Relaxed structures from a DFT study of Ge on P's site at the coherent twin boundary on (111) in InP (F-43m); a rotation twin

They can include metastable forms, forms that only their symmetry keeps from distorting, and reference structures, such as a clean host or a free molecule. Many lattices were held, and may come from another functional. Learned potentials proposed many of the starting structures, and made any amorphous part.

A periodic cell with the fault and a point defect at one site (1 Ge, 120 In and 119 P atoms, charge -1), relaxed in r2SCAN:
240
Lattice="12.6145 -7.283 0 0 14.566 0 0 0 34.3467" pbc="T T T"
In 6.306 -3.641 0.001
In 8.408 0.002 0.001
In 10.514 3.643 0.001
In 0 7.282 0.001
In 4.205 7.281 0.001
In 8.411 7.284 0.001
P 6.305 -3.639 2.571
P 10.503 -3.636 2.553
P 0.001 0 2.56
P 4.205 0.001 2.561
P 8.408 0.002 2.571
P 2.104 3.641 2.561
P 6.319 3.648 2.552
P 10.516 3.643 2.571
P 0.001 7.279 2.571
P 4.206 7.28 2.571
P 8.414 7.285 2.571
P 2.103 10.913 2.553
In 8.409 -4.852 3.433
In 12.605 -4.849 3.415
In 6.303 -1.21 3.438
In 10.51 -1.214 3.433
In 4.218 2.434 3.416
In 8.412 2.431 3.433
In 2.104 6.063 3.438
In 6.311 6.069 3.433
In 10.518 6.072 3.438
In 0.003 9.708 3.433
In 4.204 9.708 3.432
In 2.103 13.34 3.415
P 8.411 -4.854 6.001
P 12.613 -4.854 5.967
P 6.3 -1.209 6.007
P 10.512 -1.215 6.001
P 4.21 2.429 5.968
P 8.41 2.43 6.001
P 2.104 6.059 6.007
P 6.31 6.067 6.001
P 10.522 6.074 6.007
P 0.003 9.71 6.001
P 4.204 9.71 6.001
P 2.103 13.349 5.967
In 10.524 -6.057 6.872
In 8.404 -2.424 6.866
In 12.611 -2.444 6.871
In 2.104 1.214 6.872
In 6.299 1.225 6.873
In 10.513 1.214 6.863
In 4.211 4.84 6.873
In 8.419 4.86 6.866
In 2.103 8.489 6.865
In 6.308 8.496 6.862
In 0.017 12.142 6.872
In 4.19 12.142 6.871
P 8.4 -2.423 9.445
P 12.589 -2.417 9.45
Ge 2.105 1.214 9.444
P 10.513 1.213 9.442
P 8.42 4.861 9.446
P 2.103 8.485 9.445
P 6.308 8.497 9.441
P 0.002 12.11 9.45
P 4.204 12.111 9.449
P 10.49 -6.055 9.45
P 6.332 1.229 9.451
P 4.23 4.868 9.451
In 2.102 -1.203 10.298
In 6.291 -1.205 10.282
In 10.501 -1.207 10.294
In 0.011 2.421 10.299
In 4.197 2.422 10.298
In 8.423 2.433 10.295
In 2.101 6.049 10.282
In 6.318 6.077 10.295
In 10.529 6.078 10.282
In 0 9.697 10.294
In 4.206 9.697 10.293
In 8.399 9.715 10.294
P 8.406 -4.85 12.876
P 12.594 -4.843 12.892
P 6.301 -1.211 12.866
P 10.505 -1.213 12.876
P 4.228 2.441 12.893
P 8.415 2.434 12.877
P 2.103 6.061 12.867
P 6.315 6.07 12.876
P 10.52 6.073 12.867
P 0.003 9.703 12.876
P 4.202 9.703 12.875
P 2.103 13.327 12.892
In 6.301 -3.638 13.721
In 10.505 -3.638 13.744
In 0.011 0.006 13.719
In 4.194 0.006 13.719
In 8.403 0.003 13.721
In 2.103 3.629 13.719
In 6.315 3.646 13.746
In 10.519 3.645 13.722
In 0.001 7.275 13.721
In 4.204 7.275 13.721
In 8.417 7.286 13.722
In 2.103 10.916 13.744
P 6.304 -3.641 16.305
P 10.502 -3.636 16.323
P 0 0 16.306
P 4.205 -0.001 16.306
P 8.406 0.002 16.305
P 2.103 3.642 16.306
P 6.317 3.647 16.325
P 10.516 3.643 16.305
P -0.001 7.279 16.305
P 4.205 7.279 16.305
P 8.413 7.285 16.305
P 2.103 10.913 16.323
In 10.515 -6.068 17.161
In 4.203 -2.426 17.161
In 8.401 -2.423 17.167
In 2.102 1.213 17.157
In 6.304 1.215 17.162
In 10.511 1.214 17.154
In 0 4.852 17.161
In 4.204 4.852 17.162
In 8.419 4.86 17.167
In 2.102 8.486 17.167
In 6.307 8.496 17.154
In 0.003 12.14 17.161
P 10.512 -6.07 19.742
P 4.205 -2.429 19.742
P 8.405 -2.426 19.746
P 2.102 1.213 19.739
P 6.307 1.214 19.743
P 10.512 1.213 19.736
P -0.001 4.856 19.742
P 4.205 4.855 19.743
P 8.413 4.857 19.746
P 2.102 8.492 19.746
P 6.307 8.497 19.737
P 0 12.138 19.742
In 8.409 -4.856 20.594
In 2.102 -1.214 20.595
In 6.304 -1.212 20.6
In 10.51 -1.214 20.594
In 0 2.428 20.595
In 4.203 2.427 20.596
In 8.41 2.427 20.595
In 2.102 6.065 20.6
In 6.307 6.07 20.595
In 10.514 6.07 20.6
In -0.001 9.71 20.594
In 4.204 9.709 20.594
P 8.408 -4.856 23.172
P 6.305 -1.214 23.177
P 10.51 -1.214 23.172
P -0.001 2.427 23.173
P 4.204 2.427 23.173
P 8.41 2.427 23.173
P 2.102 6.067 23.177
P 6.307 6.069 23.173
P 10.512 6.069 23.177
P -0.001 9.709 23.172
P 4.204 9.709 23.172
P 2.102 13.351 23.173
In 10.51 -3.642 24.035
In 0 0 24.035
In 4.202 0 24.037
In 8.409 0 24.036
In 12.613 -0.001 24.034
In 2.101 3.639 24.037
In 6.307 3.641 24.033
In 10.512 3.64 24.036
In 4.204 7.282 24.036
In 8.409 7.283 24.036
In 2.101 10.923 24.035
In 6.305 10.923 24.034
P 6.306 -3.642 26.616
P 10.511 -3.641 26.618
P 0.001 0.001 26.617
P 4.204 0 26.618
P 8.41 0.001 26.618
P 2.102 3.64 26.618
P 6.307 3.642 26.616
P 10.512 3.642 26.618
P -0.001 7.283 26.616
P 4.205 7.283 26.618
P 8.409 7.284 26.618
P 2.102 10.924 26.618
In 8.408 -4.854 27.476
In 2.102 -1.214 27.476
In 6.307 -1.214 27.473
In 10.512 -1.213 27.476
In 0 2.428 27.476
In 4.206 2.428 27.476
In 8.41 2.428 27.476
In 2.102 6.069 27.473
In 6.307 6.069 27.476
In 10.513 6.07 27.473
In -0.001 9.71 27.476
In 4.205 9.711 27.476
P 8.408 -4.855 30.049
P 2.102 -1.214 30.048
P 6.305 -1.213 30.045
P 10.511 -1.213 30.049
P -0.001 2.428 30.049
P 4.205 2.428 30.048
P 8.41 2.428 30.049
P 2.102 6.067 30.045
P 6.308 6.07 30.049
P 10.513 6.07 30.045
P -0.001 9.709 30.048
P 4.204 9.709 30.049
In 10.511 -6.069 30.909
In 4.205 -2.429 30.909
In 8.406 -2.426 30.908
In 2.102 1.214 30.91
In 6.308 1.214 30.908
In 10.511 1.214 30.913
In -0.001 4.856 30.909
In 4.205 4.856 30.908
In 8.412 4.857 30.908
In 2.102 8.494 30.907
In 6.307 8.497 30.913
In -0.001 12.138 30.909
P 10.511 -6.068 33.479
P 4.204 -2.429 33.478
P 8.404 -2.424 33.477
P 12.613 -2.427 33.479
P 2.102 1.214 33.48
P 6.308 1.214 33.478
P 10.512 1.214 33.485
P 4.206 4.856 33.478
P 8.415 4.859 33.478
P 2.102 8.49 33.477
P 6.307 8.497 33.485
P 0 12.137 33.479
In 10.506 -3.637 34.335
In -0.001 0 34.341
In 4.206 -0.001 34.341
In 2.103 3.644 34.341
In 6.313 3.645 34.334
In 2.103 10.918 34.335

A periodic cell with the fault and a point defect at one site (1 Ge, 120 In and 119 P atoms, charge -1), relaxed in r2SCAN:
240
Lattice="12.6145 -7.283 0 0 14.566 0 0 0 34.3467" pbc="T T T"
In 10.51 -3.638 0
In 0.003 0.003 0.005
In 8.405 0.003 0.005
In 12.612 0 -0.001
In 10.512 3.645 -0.001
In 4.204 7.278 0.005
In 8.412 7.282 0
In 2.104 10.923 0
In 6.305 10.923 -0.001
P 4.205 -0.007 2.539
P 2.098 3.644 2.54
P 6.312 3.644 2.538
P 6.306 -3.64 2.568
P 10.513 -3.641 2.569
P 0.004 0.002 2.574
P 8.407 0.002 2.574
P 10.511 3.642 2.568
P 0.001 7.281 2.569
P 4.205 7.279 2.574
P 8.41 7.281 2.568
P 2.104 10.925 2.569
In 8.41 -4.855 3.423
In 2.114 -1.209 3.436
In 6.297 -1.209 3.436
In 10.51 -1.212 3.431
In 0.01 2.435 3.436
In 4.205 2.427 3.432
In 8.4 2.435 3.435
In 2.102 6.057 3.436
In 6.309 6.056 3.435
In 10.515 6.071 3.431
In 0 9.711 3.423
In 4.205 9.708 3.431
P 8.41 -4.855 5.994
P 12.591 -4.867 6.007
P 6.329 -1.229 6.007
P 10.522 -1.219 6.004
Ge 4.207 2.427 5.995
P 8.435 2.417 6.006
P 2.102 6.095 6.007
P 6.311 6.096 6.006
P 10.505 6.065 6.004
P 0.001 9.71 5.994
P 4.206 9.72 6.004
P 2.082 13.336 6.007
In 4.206 -2.411 6.851
In 8.42 -2.436 6.855
In 2.114 1.219 6.852
In 6.3 1.219 6.852
In 10.526 1.211 6.855
In 0.016 4.846 6.851
In 4.207 4.845 6.852
In 8.396 4.847 6.85
In 12.607 4.845 6.855
In 2.101 8.508 6.855
In 6.312 8.509 6.855
In 10.5 8.495 6.854
P 4.206 -2.422 9.443
P 8.413 -2.43 9.444
P 10.517 1.212 9.444
P 0.006 4.852 9.442
P 8.405 4.852 9.442
P 12.613 4.853 9.443
P 2.103 8.5 9.443
P 6.309 8.501 9.444
P 10.51 8.495 9.443
P 2.087 1.204 9.455
P 6.325 1.205 9.455
P 4.206 4.874 9.455
In 8.411 -4.856 10.295
In 2.1 -1.213 10.3
In 6.312 -1.211 10.301
In 10.518 -1.217 10.29
In 0.001 2.424 10.3
In 4.206 2.427 10.263
In 8.411 2.423 10.3
In 2.107 6.071 10.301
In 6.305 6.072 10.3
In 10.507 6.065 10.289
In 0.002 9.711 10.295
In 4.205 9.716 10.29
P 8.411 -4.855 12.876
P 12.611 -4.852 12.881
P 6.308 -1.218 12.882
P 10.512 -1.213 12.873
P 4.205 2.427 12.858
P 8.415 2.43 12.881
P 2.099 6.071 12.881
P 6.313 6.072 12.881
P 10.514 6.07 12.872
P 0.001 9.711 12.877
P 4.206 9.709 12.873
P 2.104 13.347 12.881
In 10.511 -3.639 13.731
In 0.002 0.001 13.723
In 4.205 0.005 13.724
In 8.41 0.001 13.727
In 12.612 0.001 13.73
In 2.108 3.639 13.723
In 6.303 3.639 13.72
In 10.515 3.644 13.731
In 4.206 7.282 13.728
In 8.414 7.284 13.731
In 2.105 10.921 13.732
In 6.307 10.922 13.73
P 10.511 -3.64 16.311
P 0.001 0 16.306
P 4.205 0 16.306
P 8.41 0 16.309
P 2.103 3.641 16.306
P 6.308 3.641 16.303
P 10.514 3.643 16.311
P -0.001 7.284 16.31
P 4.206 7.282 16.309
P 8.412 7.284 16.311
P 2.103 10.922 16.311
P 6.308 10.922 16.31
In 10.515 -6.069 17.164
In 4.206 -2.427 17.161
In 8.408 -2.427 17.165
In 2.103 1.214 17.161
In 6.307 1.215 17.161
In 10.512 1.214 17.165
In 0.001 4.855 17.161
In 4.206 4.853 17.161
In 8.409 4.854 17.161
In 2.103 8.495 17.165
In 6.308 8.495 17.165
In 0.002 12.14 17.164
P 10.513 -6.069 19.742
P 4.205 -2.428 19.74
P 8.409 -2.427 19.743
P 2.102 1.214 19.74
P 6.307 1.215 19.74
P 10.512 1.214 19.743
P 0 4.856 19.74
P 4.205 4.855 19.74
P 8.409 4.855 19.74
P 2.102 8.496 19.743
P 6.307 8.497 19.743
P 0.001 12.139 19.742
In 8.41 -4.856 20.598
In 2.104 -1.213 20.598
In 6.306 -1.213 20.598
In 10.512 -1.214 20.598
In 0.001 2.429 20.598
In 4.204 2.427 20.598
In 8.409 2.428 20.598
In 2.103 6.068 20.598
In 6.307 6.069 20.598
In 10.511 6.069 20.598
In 0 9.712 20.599
In 4.204 9.711 20.598
P 8.409 -4.855 23.173
P 2.103 -1.214 23.173
P 6.306 -1.214 23.173
P 10.511 -1.214 23.173
P 0 2.429 23.173
P 4.204 2.428 23.173
P 8.409 2.429 23.173
P 2.101 6.069 23.173
P 6.308 6.07 23.173
P 10.511 6.069 23.173
P 0 9.711 23.173
P 4.204 9.711 23.173
In 6.307 -3.642 24.037
In 10.511 -3.641 24.038
In 0 0.001 24.034
In 4.204 0.001 24.039
In 8.408 0.001 24.035
In 2.102 3.641 24.039
In 6.306 3.642 24.036
In 10.512 3.642 24.038
In -0.001 7.283 24.037
In 4.204 7.282 24.036
In 8.409 7.284 24.038
In 2.102 10.924 24.038
P 6.306 -3.642 26.616
P 10.51 -3.641 26.618
P 0.001 0.002 26.613
P 4.204 0.001 26.618
P 8.407 0.002 26.614
P 12.613 0.001 26.617
P 2.102 3.642 26.618
P 6.307 3.642 26.616
P 10.512 3.643 26.618
P 4.204 7.282 26.614
P 8.41 7.284 26.618
P 2.101 10.924 26.618
In 8.408 -4.854 27.48
In 2.101 -1.213 27.477
In 6.307 -1.214 27.476
In 10.509 -1.212 27.475
In -0.001 2.428 27.477
In 4.205 2.429 27.479
In 8.409 2.429 27.476
In 2.101 6.07 27.476
In 6.307 6.07 27.476
In 10.515 6.072 27.474
In -0.001 9.71 27.48
In 4.204 9.708 27.475
P 12.613 -4.854 30.046
P 2.102 -1.214 30.046
P 6.306 -1.214 30.046
P 10.505 -1.21 30.044
P 4.203 2.428 30.048
P 8.409 2.429 30.046
P 2.1 6.07 30.046
P 6.307 6.069 30.046
P 10.517 6.073 30.044
P 4.204 9.705 30.044
P 8.408 -4.855 30.051
P -0.001 9.711 30.051
In 10.512 -6.068 30.914
In 8.407 -2.427 30.914
In 12.608 -2.423 30.902
In 2.1 1.214 30.911
In 6.307 1.214 30.911
In 10.509 1.216 30.915
In 4.204 4.857 30.911
In 8.414 4.859 30.902
In 2.101 8.496 30.915
In 6.306 8.495 30.915
In 0.001 12.139 30.914
In 4.204 12.133 30.902
P 10.514 -6.067 33.484
P 8.407 -2.425 33.484
P 12.603 -2.422 33.467
P 2.101 1.215 33.478
P 6.305 1.214 33.477
P 10.509 1.215 33.484
P 4.203 4.855 33.478
P 8.418 4.861 33.467
P 2.102 8.494 33.484
P 6.306 8.494 33.484
P 0.002 12.14 33.484
P 4.204 12.127 33.467
In 4.203 -0.013 34.332
In 2.089 3.649 34.332
In 6.317 3.648 34.331

A periodic cell with the fault and a point defect at one site (1 Ge, 120 In and 119 P atoms, charge -1), relaxed in r2SCAN:
240
Lattice="12.6145 -7.283 0 0 14.566 0 0 0 34.3467" pbc="T T T"
P 10.511 -3.641 2.564
P 0.002 -0.001 2.567
P 4.207 -0.001 2.565
P 8.411 -0.001 2.567
P 12.613 0 2.564
P 2.105 3.64 2.566
P 6.309 3.64 2.566
P 10.517 3.642 2.564
P 4.206 7.281 2.567
P 8.414 7.283 2.564
P 2.104 10.92 2.564
P 6.309 10.919 2.564
In 8.412 -4.857 3.432
In 6.308 -1.219 3.425
In 10.513 -1.215 3.432
In -0.001 2.429 3.426
In 4.207 2.427 3.434
In 8.414 2.429 3.425
In 2.1 6.069 3.425
In 6.313 6.069 3.425
In 10.515 6.069 3.432
In 0.002 9.71 3.432
In 4.206 9.708 3.432
In 2.106 13.347 3.425
P 8.411 -4.857 6
P 12.61 -4.854 5.991
P 6.308 -1.222 5.991
P 10.514 -1.215 6.001
P 4.206 2.426 5.999
P 8.417 2.43 5.991
P 2.098 6.071 5.991
P 6.315 6.071 5.991
P 10.514 6.068 6.001
P 0.002 9.709 6.001
P 4.207 9.709 6.001
P 2.104 13.344 5.991
In 10.514 -6.07 6.869
In 4.206 -2.428 6.872
In 8.411 -2.428 6.869
In 2.094 1.207 6.854
In 6.319 1.207 6.854
In 10.513 1.213 6.869
In 0.002 4.853 6.872
In 4.206 4.865 6.854
In 8.411 4.854 6.871
In 2.105 8.495 6.87
In 6.309 8.495 6.87
In 0.002 12.137 6.869
P 10.514 -6.07 9.445
P 4.205 -2.424 9.447
P 8.409 -2.428 9.445
P 2.098 1.209 9.415
P 6.312 1.211 9.415
P 10.512 1.213 9.444
P 0.005 4.851 9.447
P 4.206 4.859 9.415
P 8.406 4.852 9.447
P 2.103 8.493 9.445
P 6.308 8.494 9.445
P 0.002 12.137 9.444
In 8.41 -4.857 10.3
In 2.101 -1.203 10.31
In 6.308 -1.201 10.31
In 10.516 -1.217 10.301
In 0.011 2.418 10.31
In 4.204 2.426 10.312
In 8.4 2.419 10.309
In 2.115 6.061 10.31
In 6.297 6.062 10.309
In 10.509 6.065 10.302
In 0.001 9.709 10.3
In 4.205 9.713 10.302
P 8.409 -4.855 12.873
P 12.59 -4.844 12.882
P 6.306 -1.24 12.881
P 10.503 -1.21 12.875
Ge 4.202 2.427 12.878
P 8.432 2.438 12.88
P 2.08 6.083 12.881
P 6.328 6.084 12.881
P 10.519 6.072 12.875
P -0.001 9.71 12.872
P 4.204 9.702 12.875
P 2.099 13.325 12.881
In 10.5 -3.638 13.726
In 0.012 0.007 13.719
In 4.203 0.01 13.727
In 8.394 0.007 13.717
In 12.604 0.007 13.725
In 2.109 3.636 13.727
In 6.298 3.636 13.724
In 10.522 3.644 13.725
In 4.204 7.267 13.718
In 8.419 7.291 13.725
In 2.099 10.912 13.726
In 6.308 10.913 13.725
P 10.506 -3.634 16.309
P 0.004 0.004 16.303
P 4.203 -0.026 16.322
P 8.402 0.005 16.301
P 12.606 0.001 16.308
P 10.515 3.648 16.308
P 2.078 3.655 16.322
P 6.328 3.655 16.32
P 4.204 7.276 16.302
P 8.416 7.284 16.308
P 2.104 10.917 16.309
P 6.303 10.918 16.308
In 6.293 1.221 17.15
In 10.517 -6.065 17.155
In 8.402 -2.423 17.155
In 12.606 -2.423 17.178
In 2.112 1.221 17.15
In 10.504 1.218 17.154
In 4.204 4.842 17.15
In 8.414 4.859 17.177
In 2.101 8.489 17.155
In 6.306 8.49 17.155
In 0.005 12.141 17.155
In 4.204 12.13 17.177
P 10.514 -6.066 19.739
P 8.405 -2.425 19.739
P 2.101 1.214 19.738
P 6.306 1.215 19.737
P 10.509 1.217 19.738
P 4.204 4.857 19.738
P 2.101 8.494 19.739
P 6.307 8.494 19.738
P 0.002 12.14 19.739
P 12.604 -2.421 19.757
P 8.418 4.861 19.756
P 4.204 12.128 19.757
In 8.409 -4.854 20.59
In 2.103 -1.211 20.594
In 6.304 -1.21 20.594
In 10.502 -1.208 20.6
In 0.002 2.429 20.594
In 4.203 2.428 20.59
In 8.406 2.429 20.594
In 2.103 6.067 20.594
In 6.305 6.067 20.594
In 10.519 6.075 20.6
In -0.001 9.711 20.589
In 4.204 9.702 20.6
P 8.41 -4.855 23.171
P 2.102 -1.214 23.174
P 6.307 -1.213 23.175
P 10.507 -1.211 23.179
P 0 2.429 23.174
P 4.205 2.428 23.171
P 8.41 2.428 23.174
P 2.103 6.07 23.175
P 6.307 6.07 23.174
P 10.516 6.071 23.178
P 0 9.711 23.17
P 4.205 9.706 23.178
In 6.307 -3.642 24.031
In 10.511 -3.641 24.032
In 0.002 0.002 24.036
In 4.204 0.001 24.033
In 8.406 0.002 24.038
In 2.103 3.641 24.033
In 6.307 3.641 24.031
In 10.512 3.642 24.032
In -0.001 7.283 24.031
In 4.205 7.28 24.038
In 8.41 7.283 24.032
In 2.102 10.924 24.032
P 6.308 -3.641 26.616
P 10.512 -3.641 26.617
P 0.001 0.001 26.62
P 4.205 0.001 26.618
P 8.409 0.001 26.622
P 2.103 3.642 26.618
P 6.307 3.642 26.616
P 10.513 3.642 26.617
P 0 7.284 26.616
P 4.205 7.283 26.622
P 8.41 7.284 26.617
P 2.102 10.925 26.617
In 8.41 -4.854 27.473
In 2.104 -1.214 27.474
In 6.307 -1.214 27.474
In 10.513 -1.213 27.473
In 0 2.429 27.474
In 4.206 2.429 27.474
In 8.41 2.43 27.474
In 2.102 6.069 27.474
In 6.309 6.068 27.474
In 10.513 6.07 27.473
In 0 9.711 27.473
In 4.206 9.712 27.473
P 8.411 -4.856 30.048
P 2.104 -1.214 30.048
P 6.308 -1.214 30.049
P 10.513 -1.214 30.048
P 0.001 2.428 30.048
P 4.206 2.427 30.049
P 8.411 2.428 30.049
P 2.103 6.068 30.049
P 6.309 6.068 30.049
P 10.513 6.069 30.048
P 0.001 9.71 30.048
P 4.206 9.711 30.048
In 10.514 -6.069 30.907
In 4.206 -2.428 30.909
In 8.411 -2.428 30.907
In 2.104 1.214 30.908
In 6.309 1.213 30.908
In 10.513 1.214 30.907
In 0.001 4.855 30.909
In 4.206 4.855 30.908
In 8.411 4.855 30.909
In 2.104 8.496 30.907
In 6.308 8.496 30.907
In 0.002 12.138 30.907
P 10.515 -6.069 33.48
P 4.206 -2.429 33.481
P 8.41 -2.428 33.48
P 2.104 1.213 33.481
P 6.309 1.213 33.481
P 10.513 1.214 33.48
P 0.001 4.855 33.481
P 4.206 4.855 33.481
P 8.411 4.855 33.481
P 2.104 8.495 33.48
P 6.309 8.495 33.48
P 0.003 12.138 33.479
In 6.309 -3.643 34.341
In 10.512 -3.641 34.341
In 0.002 0 34.343
In 4.207 0 34.342
In 8.412 -0.001 34.343
In 2.104 3.641 34.342
In 6.308 3.641 34.342
In 10.515 3.642 34.341
In 0.001 7.283 34.341
In 4.207 7.283 34.343
In 8.413 7.283 34.341
In 2.104 10.922 34.341

A periodic cell with the fault and a point defect at one site (1 Ge, 120 In and 119 P atoms, charge -1), relaxed in r2SCAN:
240
Lattice="12.6145 -7.283 0 0 14.566 0 0 0 34.3467" pbc="T T T"
In 10.512 -3.653 0.003
In 0 0.001 0.002
In 4.195 0.008 0.003
In 2.104 3.63 0.003
In 10.524 3.648 0.004
In 8.421 7.291 0.004
In 2.092 10.931 0.004
P 6.316 -3.645 2.569
P 10.51 -3.615 2.575
Ge 0 0 2.567
P 4.229 -0.011 2.575
P 8.41 0.001 2.565
P 6.299 3.638 2.569
P 10.49 3.627 2.575
P 2.105 3.668 2.574
P 0 7.293 2.569
P 4.205 7.284 2.565
P 8.386 7.273 2.576
P 2.124 10.911 2.575
In 8.423 -4.862 3.414
In 2.093 -1.207 3.418
In 6.32 -1.217 3.419
In 10.511 -1.201 3.418
In 0.001 2.418 3.418
In 4.192 2.42 3.413
In 8.4 2.421 3.419
In 2.105 6.082 3.418
In 6.295 6.065 3.419
In 10.523 6.075 3.417
In 0 9.727 3.414
In 4.215 9.705 3.419
P 8.416 -4.858 5.997
P 2.125 -1.227 6.013
P 6.312 -1.22 6.001
P 10.515 -1.206 6
P 4.198 2.424 5.997
P 8.4 2.427 6.001
P 0 2.454 6.012
P 2.099 6.076 6
P 6.302 6.062 6
P 10.489 6.056 6.012
P 0 9.716 5.997
P 4.213 9.709 6.001
In 10.524 -6.077 6.846
In 2.09 1.206 6.846
In 0 12.152 6.846
In 4.212 -2.432 6.873
In 8.417 -2.43 6.853
In 6.301 1.208 6.853
In 10.51 1.222 6.853
In 0 4.864 6.873
In 4.197 4.853 6.853
In 8.402 4.851 6.873
In 2.104 8.504 6.853
In 6.313 8.491 6.853
P 10.513 -6.071 9.44
P 8.412 -2.429 9.443
P 2.101 1.212 9.439
P 6.304 1.211 9.443
P 10.511 1.216 9.443
P 4.201 4.853 9.443
P 2.103 8.499 9.443
P 6.31 8.494 9.443
P 0 12.139 9.439
P 4.212 -2.433 9.459
P -0.001 4.864 9.459
P 8.401 4.85 9.459
In 8.413 -4.858 10.293
In 2.102 -1.215 10.291
In 6.312 -1.215 10.3
In 10.509 -1.209 10.3
In -0.001 2.428 10.29
In 4.2 2.424 10.293
In 8.406 2.422 10.3
In 2.104 6.073 10.3
In 6.301 6.068 10.3
In 10.511 6.068 10.291
In 0 9.714 10.292
In 4.208 9.705 10.299
P 2.102 -1.215 12.872
P 6.309 -1.214 12.879
P 10.51 -1.214 12.879
P -0.001 2.427 12.872
P 4.204 2.426 12.874
P 8.409 2.424 12.879
P 2.104 6.069 12.879
P 6.305 6.069 12.879
P 10.512 6.068 12.872
P 0 9.71 12.873
P 4.204 9.707 12.879
P 8.41 9.709 12.873
In 10.512 -3.643 13.729
In 0 -0.001 13.726
In 4.204 -0.002 13.729
In 8.409 -0.001 13.737
In 2.101 3.64 13.729
In 6.306 3.64 13.728
In 10.512 3.641 13.729
In 0 7.283 13.728
In 4.204 7.282 13.737
In 8.41 7.281 13.729
In 2.102 10.924 13.729
In 6.308 10.923 13.728
P 6.308 -3.642 16.306
P 10.513 -3.643 16.307
P 0 -0.001 16.305
P 4.205 -0.001 16.308
P 8.41 -0.001 16.313
P 2.103 3.64 16.308
P 6.308 3.641 16.307
P 10.513 3.641 16.307
P 0 7.282 16.306
P 4.205 7.282 16.313
P 8.41 7.282 16.307
P 2.103 10.924 16.307
In 10.513 -6.071 17.165
In 4.206 -2.429 17.164
In 8.41 -2.43 17.165
In 2.102 1.212 17.165
In 6.306 1.214 17.166
In 10.514 1.213 17.166
In 0 4.855 17.164
In 4.205 4.853 17.165
In 8.41 4.854 17.164
In 2.101 8.496 17.166
In 6.309 8.497 17.166
In 0 12.138 17.164
P 10.513 -6.069 19.74
P 4.206 -2.428 19.74
P 8.41 -2.429 19.741
P 2.103 1.214 19.741
P 6.307 1.215 19.741
P 10.514 1.214 19.741
P 0.001 4.856 19.74
P 4.206 4.855 19.741
P 8.41 4.855 19.74
P 2.102 8.497 19.741
P 6.309 8.498 19.741
P 0.001 12.139 19.74
In 8.411 -4.856 20.601
In 2.103 -1.214 20.6
In 6.308 -1.213 20.599
In 10.512 -1.214 20.599
In 0.001 2.428 20.6
In 4.205 2.427 20.601
In 8.411 2.427 20.599
In 2.104 6.069 20.599
In 6.308 6.07 20.599
In 10.512 6.069 20.6
In 0 9.712 20.601
In 4.205 9.71 20.599
P 8.41 -4.855 23.174
P 2.104 -1.214 23.172
P 6.309 -1.212 23.171
P 10.512 -1.214 23.171
P 0.001 2.428 23.172
P 4.207 2.428 23.174
P 8.412 2.426 23.171
P 2.105 6.069 23.171
P 6.308 6.071 23.171
P 10.513 6.069 23.172
P 0.001 9.71 23.174
P 4.205 9.71 23.171
In 6.306 -3.64 24.034
In 10.513 -3.641 24.039
In 0.001 0 24.037
In 4.207 0 24.039
In 8.411 0 24.042
In 2.104 3.642 24.039
In 6.311 3.643 24.034
In 10.513 3.641 24.039
In 0.001 7.281 24.034
In 4.206 7.283 24.042
In 8.41 7.283 24.038
In 2.104 10.924 24.039
P 6.303 -3.637 26.611
P 10.512 -3.64 26.615
P 0.001 0.001 26.614
P 4.207 0.002 26.615
P 8.411 0.001 26.62
P 2.105 3.643 26.615
P 6.314 3.646 26.611
P 10.514 3.642 26.615
P 0.001 7.278 26.611
P 4.206 7.284 26.619
P 8.41 7.285 26.615
P 2.103 10.925 26.615
In 8.405 -4.85 27.47
In 2.104 -1.213 27.477
In 6.307 -1.212 27.481
In 10.514 -1.214 27.481
In 0.001 2.429 27.477
In 4.212 2.433 27.47
In 8.412 2.43 27.481
In 2.103 6.069 27.481
In 6.31 6.071 27.48
In 10.513 6.071 27.477
In 0.001 9.706 27.469
In 4.205 9.713 27.481
P 8.4 -4.848 30.034
P 2.102 -1.212 30.044
P 0.001 2.428 30.044
P 4.216 2.435 30.034
P 8.412 2.431 30.05
P 2.102 6.068 30.05
P 6.31 6.071 30.049
P 10.514 6.071 30.043
P 0 9.701 30.034
P 6.305 -1.212 30.05
P 10.512 -1.215 30.05
P 4.203 9.713 30.05
In 10.501 -6.061 30.899
In 4.201 -2.424 30.917
In 8.408 -2.427 30.914
In 2.115 1.222 30.899
In 6.309 1.217 30.913
In 10.514 1.214 30.913
In 0 4.852 30.917
In 4.207 4.857 30.913
In 8.415 4.859 30.917
In 2.101 8.496 30.913
In 6.307 8.5 30.913
In 0.001 12.126 30.899
P 10.508 -6.066 33.453
P 4.201 -2.424 33.487
P 8.411 -2.428 33.483
P 2.107 1.217 33.454
P 6.306 1.215 33.482
P 10.513 1.217 33.482
P 0 4.852 33.487
P 4.204 4.856 33.482
P 8.415 4.859 33.486
P 2.102 8.5 33.482
P 6.31 8.497 33.482
P 0.001 12.134 33.454
In 6.305 -3.639 34.342
In 8.41 0.002 34.338
In 6.311 3.645 34.341
In 0.001 7.281 34.342
In 4.206 7.285 34.338
